Relaxed surfaces of NTi2Hg2 (P-3m1)

Miller indices refer to the conventional cell with roughly a = 3.1 Å, c = 9.5 Å. A slab's termination, or an adsorbate's site, needn't be the most stable one. Unless it was free, the lattice is the bulk crystal's, which may come from another functional.

A (0 1 -1 10) slab (24 Hg, 12 N and 24 Ti atoms), relaxed in r2SCAN with the first 36 atoms held:
60
Lattice="3.1248 0 0 0 28.5955 0 0 0 29.4945" pbc="T T F"
N 0 5.122 11.687
Hg 1.562 15.595 11.722
Ti 0 8.879 11.852
Ti 1.562 3.927 12.396
Hg 0 25.805 12.527
N 1.562 7.683 12.561
Hg 0 18.156 12.596
Ti 1.562 11.44 12.727
Ti 0 6.488 13.271
N 0 10.244 13.436
Hg 1.562 28.367 13.401
Hg 1.562 20.718 13.47
Ti 0 14.001 13.601
Ti 1.562 9.049 14.145
Hg 0 2.332 14.276
N 1.562 12.805 14.31
Hg 0 23.279 14.345
Ti 1.562 16.562 14.475
Ti 0 11.61 15.019
Hg 1.562 4.893 15.15
N 0 15.366 15.184
Hg 1.562 25.84 15.219
Ti 0 19.123 15.349
Ti 1.562 14.171 15.894
Hg 0 7.454 16.024
N 1.562 17.927 16.059
Hg 0 28.401 16.093
Ti 1.562 21.684 16.224
Ti 0 16.732 16.768
Hg 1.562 10.015 16.899
N 0 20.489 16.933
Hg 1.562 2.366 16.968
Ti 0 24.245 17.098
Ti 1.562 19.293 17.642
Hg 0 12.576 17.773
N 1.562 23.05 17.807
Hg 0 2.722 7.406
Hg 1.562 5.361 8.16
Hg 0 7.906 9.066
Ti 1.562 1.195 9.292
N 0 28.582 9.916
Hg 1.562 10.469 9.952
Ti 0 3.826 10.088
N 1.562 2.608 10.809
Hg 0 13.037 10.827
Ti 1.562 27.598 10.783
Ti 1.562 6.327 10.957
Ti 0 1.413 11.538
Ti 1.562 26.758 17.956
Ti 0 21.844 18.537
Ti 0 0.573 18.712
Hg 1.562 15.134 18.667
N 0 25.564 18.685
Ti 1.562 24.346 19.406
Hg 0 17.703 19.543
N 1.562 28.185 19.579
Ti 0 26.977 20.202
Hg 1.562 20.266 20.429
Hg 0 22.811 21.334
Hg 1.562 25.45 22.089

A (01-15) slab (14 Hg, 7 N and 14 Ti atoms), relaxed in r2SCAN:
35
Lattice="3.1248 0 0 -1.5624 16.3842 0 0 0 27.3562" pbc="T T F"
Hg 0 3.266 7.475
Ti 1.562 1.333 8.92
Hg 1.562 5.562 8.86
N 0 0.004 9.178
Ti 0 15.195 9.694
Hg 0 7.767 10.323
Hg 1.562 12.807 10.338
Ti 0 3.603 10.381
N 1.562 2.249 10.786
Ti 0 0.896 11.151
Hg 1.562 10.102 11.721
Ti 1.562 5.805 11.813
N 0 4.474 12.243
Hg 0 15.124 12.422
Ti 1.562 3.144 12.66
Ti 0 8.053 13.237
Hg 0 12.31 13.316
N 1.562 6.705 13.678
Hg 0 1.1 14.04
Ti 0 5.356 14.119
Ti 1.562 10.265 14.697
Hg 1.562 14.67 14.934
N 0 8.936 15.113
Ti 1.562 7.604 15.543
Hg 1.562 3.308 15.635
Ti 0 12.513 16.206
N 1.562 11.161 16.57
Hg 1.562 0.602 17.019
Hg 0 5.643 17.033
Ti 0 9.806 16.976
Ti 1.562 14.599 17.662
N 0 13.405 18.178
Ti 1.562 12.077 18.436
Hg 1.562 7.848 18.497
Hg 0 10.143 19.881

A (01-15) slab (22 Hg, 11 N and 22 Ti atoms), relaxed in r2SCAN:
55
Lattice="3.1248 0 0 -1.5624 16.3842 0 0 0 33.4601" pbc="T T F"
Hg 0 3.281 7.438
Hg 1.562 5.605 8.836
Ti 1.562 1.322 8.867
N 1.562 16.375 9.135
Ti 0 15.194 9.677
Ti 0 3.626 10.325
Hg 0 7.824 10.339
Hg 1.562 12.807 10.372
N 1.562 2.262 10.713
Ti 0 0.906 11.094
Ti 1.562 5.839 11.783
Hg 1.562 10.127 11.791
N 0 4.497 12.186
Hg 0 15.112 12.424
Ti 1.562 3.154 12.581
Ti 0 8.087 13.278
Hg 0 12.295 13.403
N 1.562 6.74 13.666
Hg 0 1.066 13.935
Ti 0 5.394 14.06
Ti 1.562 10.286 14.815
Hg 1.562 14.528 14.996
N 0 8.957 15.184
Hg 1.562 3.334 15.446
Ti 1.562 7.619 15.556
Ti 0 12.509 16.373
Hg 1.562 0.384 16.511
N 1.562 11.175 16.73
Hg 0 5.582 16.949
Ti 0 9.84 17.087
Ti 1.562 14.73 17.904
Hg 0 2.631 18.014
N 0 13.392 18.276
Hg 1.562 7.821 18.464
Ti 1.562 12.063 18.645
Ti 1.562 0.571 19.4
Hg 1.562 4.899 19.525
N 1.562 15.609 19.794
Hg 0 10.055 20.057
Ti 0 14.263 20.182
Ti 0 2.812 20.879
Hg 0 7.237 21.036
N 1.562 1.468 21.274
Ti 0 0.126 21.677
Hg 1.562 12.222 21.669
Ti 1.562 5.059 22.366
N 0 3.703 22.747
Ti 1.562 2.339 23.136
Hg 1.562 9.543 23.088
Hg 0 14.525 23.121
Ti 0 7.155 23.783
N 1.562 5.974 24.325
Hg 0 0.36 24.624
Ti 0 4.643 24.593
Hg 1.562 2.684 26.022

A (01-19) slab (22 Hg, 11 N and 22 Ti atoms), relaxed in r2SCAN with the first 31 atoms held:
55
Lattice="3.1248 0 0 -1.5624 26.0491 0 0 0 29.2847" pbc="T T F"
N 0 5.061 11.763
Ti 0 8.809 12.054
Hg 1.562 15.527 12.149
Hg 1.562 23.174 12.337
Ti 1.562 3.842 12.432
N 1.562 7.591 12.723
Ti 1.562 11.34 13.014
Hg 0 18.057 13.109
Hg 0 25.704 13.297
Ti 0 6.372 13.391
N 0 10.121 13.683
Ti 0 13.87 13.974
Hg 1.562 20.587 14.069
Hg 0 2.185 14.256
Ti 1.562 8.903 14.351
N 1.562 12.651 14.642
Ti 1.562 16.4 14.933
Hg 0 23.118 15.028
Hg 1.562 4.715 15.216
Ti 0 11.433 15.311
N 0 15.182 15.602
Ti 0 18.93 15.893
Hg 1.562 25.648 15.988
Hg 0 7.246 16.176
Ti 1.562 13.963 16.271
N 1.562 17.712 16.562
Hg 1.562 2.129 16.948
Ti 1.562 21.461 16.853
Hg 1.562 9.776 17.136
Ti 0 16.493 17.231
N 0 20.242 17.522
Hg 0 2.805 7.404
Hg 1.562 5.417 8.246
Ti 1.562 1.216 9.238
Hg 0 7.93 9.236
N 1.562 26.037 9.82
Ti 0 3.819 10.121
Hg 1.562 10.464 10.209
Ti 0 25.024 10.654
N 1.562 2.578 10.801
Ti 1.562 6.29 11.074
Hg 0 13.002 11.17
Ti 0 1.359 11.49
Ti 0 23.944 17.795
Hg 0 12.301 18.114
Ti 1.562 19.013 18.211
N 1.562 22.725 18.484
Ti 0 0.278 18.631
Hg 1.562 14.838 19.076
Ti 0 21.483 19.163
N 0 25.315 19.465
Hg 0 17.373 20.049
Ti 1.562 24.087 20.047
Hg 1.562 19.886 21.039
Hg 0 22.498 21.881

A (10-19) slab (22 Hg, 11 N and 22 Ti atoms), relaxed in r2SCAN with the first 33 atoms held:
55
Lattice="3.1248 0 0 1.5624 26.0491 0 0 0 29.9245" pbc="T T F"
Ti 1.562 22.203 11.734
Hg 1.562 14.642 12.149
N 1.562 24.265 12.083
Ti 3.125 0.278 12.432
Ti 3.125 19.673 12.694
Hg 1.562 5.309 12.977
N 3.125 21.735 13.043
Hg 3.125 12.112 13.109
Ti 3.125 23.797 13.391
Ti 1.562 17.143 13.654
Hg 3.125 2.778 13.936
N 1.562 19.205 14.002
Hg 1.562 9.582 14.069
Ti 1.562 21.267 14.351
Ti 3.125 14.613 14.613
Hg 1.562 0.248 14.896
Hg 3.125 7.052 15.028
N 3.125 16.674 14.962
Ti 3.125 18.736 15.311
Ti 1.562 12.082 15.573
N 1.562 14.144 15.922
Hg 1.562 23.767 15.856
Hg 1.562 4.521 15.988
Ti 1.562 16.206 16.271
Ti 3.125 9.552 16.533
Hg 3.125 21.237 16.816
Hg 3.125 1.991 16.948
N 3.125 11.614 16.882
Ti 3.125 13.676 17.231
Ti 1.562 7.022 17.493
N 1.562 9.084 17.842
Hg 1.562 18.706 17.776
Ti 1.562 11.145 18.19
Hg 1.562 1.153 7.402
Hg 1.562 24.447 8.328
Hg 3.125 22.054 9.27
Ti 3.125 1.106 9.821
Hg 1.562 19.635 10.228
N 3.125 2.951 10.256
Ti 3.125 24.693 10.766
N 1.562 0.74 11.12
Hg 3.125 17.151 11.172
Ti 1.562 2.857 11.352
Ti 3.125 4.587 18.402
N 3.125 6.611 18.801
Hg 3.125 16.182 18.755
Ti 3.125 8.652 19.178
Ti 1.562 2.211 19.369
N 1.562 4.174 19.716
Hg 1.562 13.668 19.708
Ti 1.562 6.173 20.162
Hg 3.125 11.197 20.677
Ti 3.125 3.714 20.981
Hg 1.562 8.757 21.655
Hg 3.125 6.208 22.554

A (1 0 -1 10) slab (24 Hg, 12 N and 24 Ti atoms), relaxed in r2SCAN with the first 35 atoms held:
60
Lattice="3.1248 0 0 0 28.5955 0 0 0 29.2031" pbc="T T F"
Ti 0 24.409 11.561
Hg 0 16.839 11.722
N 0 26.458 11.979
Hg 0 7.482 12.235
Ti 1.562 21.848 12.435
Ti 0 28.507 12.396
Hg 1.562 14.278 12.596
N 1.562 23.897 12.853
Hg 1.562 4.921 13.11
Ti 0 19.287 13.309
Ti 1.562 25.946 13.271
Hg 0 11.717 13.47
N 0 21.336 13.727
Hg 0 2.36 13.984
Ti 0 23.385 14.145
Ti 1.562 16.726 14.184
Hg 1.562 9.156 14.345
N 1.562 18.775 14.602
Hg 1.562 28.395 14.858
Ti 1.562 20.824 15.019
Ti 0 14.165 15.058
Hg 0 6.594 15.219
N 0 16.214 15.476
Hg 0 25.834 15.733
Ti 1.562 11.604 15.932
Ti 0 18.263 15.894
Hg 1.562 4.033 16.093
N 1.562 13.653 16.35
Hg 1.562 23.272 16.607
Ti 0 9.043 16.807
Ti 1.562 15.702 16.768
Hg 0 1.472 16.968
N 0 11.092 17.225
Hg 0 20.711 17.481
Ti 0 13.141 17.642
Hg 1.562 0.862 7.364
Hg 0 26.933 8.181
Ti 1.562 3.285 9.03
Hg 1.562 24.464 9.072
N 1.562 5.141 9.412
Ti 0 0.871 9.772
Hg 0 21.949 9.956
N 0 2.944 10.288
Ti 0 5.068 10.523
Ti 1.562 26.943 10.656
Hg 1.562 19.394 10.828
N 1.562 0.386 11.109
Ti 1.562 2.427 11.564
Ti 1.562 6.528 17.639
N 1.562 8.56 18.093
Hg 1.562 18.152 18.376
Ti 0 4.057 18.518
Ti 1.562 10.599 18.54
N 0 6.049 18.927
Hg 0 15.601 19.248
Ti 0 8.058 19.433
Hg 1.562 13.084 20.13
Ti 1.562 5.591 20.185
Hg 0 10.598 21.014
Hg 1.562 8.035 21.827

A (10-16) slab (16 Hg, 8 N and 16 Ti atoms), relaxed in r2SCAN with the first 23 atoms held:
40
Lattice="3.1248 0 0 0 18.6815 0 0 0 30.3395" pbc="T T F"
Ti 0 1.956 12.52
Ti 0 16.455 12.466
N 0 18.546 12.493
Hg 1.562 11.401 12.703
Hg 0 4.658 13.621
Ti 1.562 14.103 13.805
N 1.562 16.194 13.831
Ti 1.562 18.285 13.858
Hg 0 9.049 14.042
Hg 1.562 2.306 14.96
Ti 0 11.751 15.143
N 0 13.842 15.17
Ti 0 15.933 15.197
Hg 1.562 6.697 15.38
Hg 0 18.635 16.298
Ti 1.562 9.399 16.481
N 1.562 11.49 16.508
Ti 1.562 13.581 16.535
Hg 0 4.344 16.718
Hg 1.562 16.283 17.636
Ti 0 7.047 17.82
N 0 9.138 17.846
Ti 0 11.229 17.873
Hg 1.562 2.105 7.425
Hg 0 18.191 8.751
Ti 0 2.415 9.809
Hg 1.562 15.951 10.044
N 0 4.312 10.077
Ti 1.562 0.096 11.122
N 1.562 2.188 11.14
Ti 1.562 4.239 11.174
Hg 0 13.698 11.364
Hg 0 13.954 18.99
Ti 1.562 4.868 19.073
N 1.562 6.889 19.156
Ti 1.562 8.932 19.245
Hg 1.562 11.669 20.335
Ti 0 6.596 20.488
Hg 0 9.283 21.629
Hg 1.562 5.024 22.194

A (10-19) slab (22 Hg, 11 N and 22 Ti atoms), relaxed in r2SCAN with the first 33 atoms held:
55
Lattice="3.1248 0 0 1.5624 26.0491 0 0 0 29.9245" pbc="T T F"
Ti 1.562 22.203 11.734
Hg 1.562 14.642 12.149
N 1.562 24.265 12.083
Ti 3.125 0.278 12.432
Ti 3.125 19.673 12.694
Hg 1.562 5.309 12.977
N 3.125 21.735 13.043
Hg 3.125 12.112 13.109
Ti 3.125 23.797 13.391
Ti 1.562 17.143 13.654
Hg 3.125 2.778 13.936
N 1.562 19.205 14.002
Hg 1.562 9.582 14.069
Ti 1.562 21.267 14.351
Ti 3.125 14.613 14.613
Hg 1.562 0.248 14.896
Hg 3.125 7.052 15.028
N 3.125 16.674 14.962
Ti 3.125 18.736 15.311
Ti 1.562 12.082 15.573
N 1.562 14.144 15.922
Hg 1.562 23.767 15.856
Hg 1.562 4.521 15.988
Ti 1.562 16.206 16.271
Ti 3.125 9.552 16.533
Hg 3.125 21.237 16.816
Hg 3.125 1.991 16.948
N 3.125 11.614 16.882
Ti 3.125 13.676 17.231
Ti 1.562 7.022 17.493
N 1.562 9.084 17.842
Hg 1.562 18.706 17.776
Ti 1.562 11.145 18.19
Hg 1.562 0.924 7.261
Hg 1.562 24.54 8.278
Ti 1.562 3.241 8.901
Hg 3.125 22.123 9.252
Ti 3.125 1.076 9.735
N 3.125 3.193 10.142
Hg 1.562 19.665 10.219
Ti 3.125 24.676 10.756
N 1.562 0.68 11.136
Hg 3.125 17.158 11.17
Ti 1.562 2.754 11.447
Ti 3.125 4.545 18.477
N 3.125 6.619 18.788
Hg 3.125 16.191 18.754
Ti 3.125 8.673 19.168
Hg 1.562 13.683 19.706
N 1.562 4.106 19.783
Ti 1.562 6.223 20.19
Hg 3.125 11.226 20.673
Ti 3.125 4.058 21.023
Hg 1.562 8.809 21.647
Hg 3.125 6.376 22.663

A (10-18) slab (20 Hg, 10 N and 20 Ti atoms), relaxed in r2SCAN with the first 30 atoms held:
50
Lattice="3.1248 0 0 0 23.5384 0 0 0 29.7157" pbc="T T F"
Hg 1.562 15.063 11.599
Ti 0 20.112 11.938
N 0 22.187 12.202
Ti 0 0.722 12.467
Hg 0 12.574 12.661
Hg 1.562 5.771 12.806
Ti 1.562 17.623 13
N 1.562 19.697 13.265
Ti 1.562 21.772 13.529
Hg 1.562 10.085 13.723
Hg 0 3.282 13.868
Ti 0 15.134 14.062
N 0 17.208 14.327
Ti 0 19.283 14.591
Hg 0 7.596 14.785
Hg 1.562 0.793 14.931
Ti 1.562 12.645 15.125
N 1.562 14.719 15.389
Ti 1.562 16.794 15.653
Hg 1.562 5.107 15.847
Hg 0 21.842 15.993
Ti 0 10.156 16.187
N 0 12.23 16.451
Ti 0 14.305 16.716
Hg 0 2.618 16.91
Hg 1.562 19.353 17.055
Ti 1.562 7.667 17.249
N 1.562 9.741 17.513
Ti 1.562 11.816 17.778
Hg 0 16.864 18.117
Hg 1.562 1.157 7.274
Hg 0 22.307 8.389
Ti 1.562 3.54 8.818
Hg 1.562 19.933 9.46
Ti 0 1.411 9.74
N 0 3.543 10.061
Hg 0 17.52 10.523
Ti 1.562 22.543 10.86
N 1.562 1.071 11.156
Ti 1.562 3.156 11.383
Ti 0 5.233 18.333
N 0 7.318 18.56
Ti 0 9.385 18.856
Hg 1.562 14.408 19.193
N 1.562 4.847 19.655
Ti 1.562 6.979 19.976
Hg 0 11.995 20.256
Ti 0 4.85 20.897
Hg 1.562 9.621 21.327
Hg 0 7.232 22.442

A (10-15) slab (14 Hg, 7 N and 14 Ti atoms), relaxed in r2SCAN with the first 20 atoms held:
35
Lattice="3.1248 0 0 1.5624 16.3842 0 0 0 29.8995" pbc="T T F"
Hg 1.562 12.254 11.928
Ti 3.125 2.826 12.517
N 3.125 0.74 12.661
Ti 1.562 15.038 12.805
Hg 3.125 5.609 13.394
Hg 3.125 10.019 13.454
Ti 1.562 0.591 14.043
N 3.125 14.889 14.187
Ti 3.125 12.803 14.331
Hg 1.562 3.374 14.92
Hg 1.562 7.784 14.98
Ti 1.562 14.74 15.569
N 1.562 12.654 15.713
Ti 1.562 10.568 15.857
Hg 3.125 1.139 16.446
Hg 3.125 5.55 16.506
Ti 3.125 12.505 17.095
N 3.125 10.419 17.239
Ti 3.125 8.333 17.383
Hg 3.125 15.289 17.972
Hg 1.562 2.565 7.427
Hg 3.125 0.094 8.949
Ti 3.125 3.066 9.778
N 3.125 4.979 9.892
Hg 3.125 14.358 10.413
Ti 1.562 4.994 10.991
N 1.562 2.946 11.123
Ti 1.562 0.859 11.274
N 1.562 8.285 18.728
Ti 1.562 10.328 18.651
Ti 1.562 6.265 18.811
Hg 1.562 13.14 19.522
Ti 3.125 8.103 20.08
Hg 3.125 10.873 20.999
Hg 1.562 6.681 21.913

A (10-17) slab (18 Hg, 9 N and 18 Ti atoms), relaxed in r2SCAN with the first 25 atoms held:
45
Lattice="3.1248 0 0 1.5624 21.0762 0 0 0 29.4231" pbc="T T F"
Hg 3.125 13.117 12.095
Ti 1.562 18.176 12.18
N 1.562 20.261 12.339
Ti 3.125 1.27 12.499
Hg 1.562 6.329 12.583
Hg 1.562 10.685 13.281
Ti 3.125 15.744 13.366
N 3.125 17.829 13.525
Ti 3.125 19.914 13.685
Hg 3.125 3.897 13.769
Hg 3.125 8.252 14.468
Ti 1.562 13.312 14.552
N 1.562 15.397 14.712
Ti 1.562 17.482 14.871
Hg 1.562 1.465 14.956
Hg 1.562 5.82 15.654
Ti 3.125 10.879 15.738
N 3.125 12.964 15.898
Ti 3.125 15.049 16.057
Hg 1.562 20.109 16.142
Hg 3.125 3.387 16.84
Ti 1.562 8.447 16.925
N 1.562 10.532 17.084
Ti 1.562 12.617 17.244
Hg 3.125 17.676 17.328
Hg 1.562 1.444 7.289
Hg 1.562 20.191 8.524
Ti 1.562 3.901 8.713
Ti 3.125 1.82 9.74
Hg 3.125 17.874 9.712
N 3.125 3.966 9.953
Hg 1.562 15.517 10.896
Ti 3.125 20.55 10.981
N 1.562 1.554 11.171
Ti 1.562 3.646 11.293
Ti 3.125 6.071 18.13
N 3.125 8.163 18.252
Ti 3.125 10.243 18.442
Hg 1.562 15.276 18.527
N 1.562 5.751 19.47
Ti 1.562 7.897 19.683
Hg 3.125 12.919 19.711
Ti 3.125 5.816 20.71
Hg 1.562 10.603 20.899
Hg 3.125 8.273 22.134
